Relaxed crystal structures

CaAg2Se2 (P-3m1), relaxed in rev-vdW-DF2:
{"group": "P-3m1", "cell": {"a": 4.331, "c": 7.051}, "sites": [["Ag", "2d", "1/3", "2/3", 0.3855], ["Ca", "1a", 0, 0, 0], ["Se", "2d", "1/3", "2/3", 0.7766]]}

Lu2Se2S (Immm), relaxed in rev-vdW-DF2:
{"group": "Immm", "cell": {"a": 3.868, "b": 5.564, "c": 11.859}, "sites": [["Lu", "4i", 0, 0, 0.1578], ["Se", "4j", 0.5, 0, 0.3266], ["S", "2b", 0, 0.5, 0.5]]}

Lu2Se2S (R-3m), relaxed in rev-vdW-DF2:
{"group": "R-3m", "cell": {"a": 3.945, "c": 28.224}, "sites": [["S", "3a", 0, 0, 0], ["Lu", "6c", 0, 0, 0.3944], ["Se", "6c", 0, 0, 0.2217]]}

Ag2PbSe2 (P-3m1), relaxed in rev-vdW-DF2:
{"group": "P-3m1", "cell": {"a": 4.392, "c": 7.343}, "sites": [["Ag", "2d", "1/3", "2/3", 0.3883], ["Pb", "1a", 0, 0, 0], ["Se", "2d", "1/3", "2/3", 0.7621]]}

Sb2TeSe2 (R3m), relaxed in rev-vdW-DF2:
{"group": "R3m", "cell": {"a": 4.145, "c": 29.241}, "sites": [["Sb", "3a", 0, 0, 0], ["Sb", "3a", 0, 0, 0.2073], ["Te", "3a", 0, 0, 0.3943], ["Se", "3a", 0, 0, 0.6028], ["Se", "3a", 0, 0, 0.8218]]}

Cs2CdSe2 (Ibam), relaxed in rev-vdW-DF2:
{"group": "Ibam", "cell": {"a": 7.563, "b": 14.448, "c": 6.986}, "sites": [["Cs", "8j", 0.168, 0.354, 0], ["Cd", "4a", 0, 0, 0.25], ["Se", "8j", 0.1899, 0.1026, 0]]}

Lu2Se2S (Fddd), relaxed in rev-vdW-DF2:
{"group": "Fddd", "origin": 2, "cell": {"a": 10.764, "b": 8.035, "c": 23.663}, "sites": [["Lu", "16g", 0.125, 0.125, 0.0428], ["Lu", "16g", 0.125, 0.125, 0.3771], ["S", "16f", 0.125, 0.3527, 0.125], ["Se", "32h", 0.1332, 0.3811, 0.4571]]}
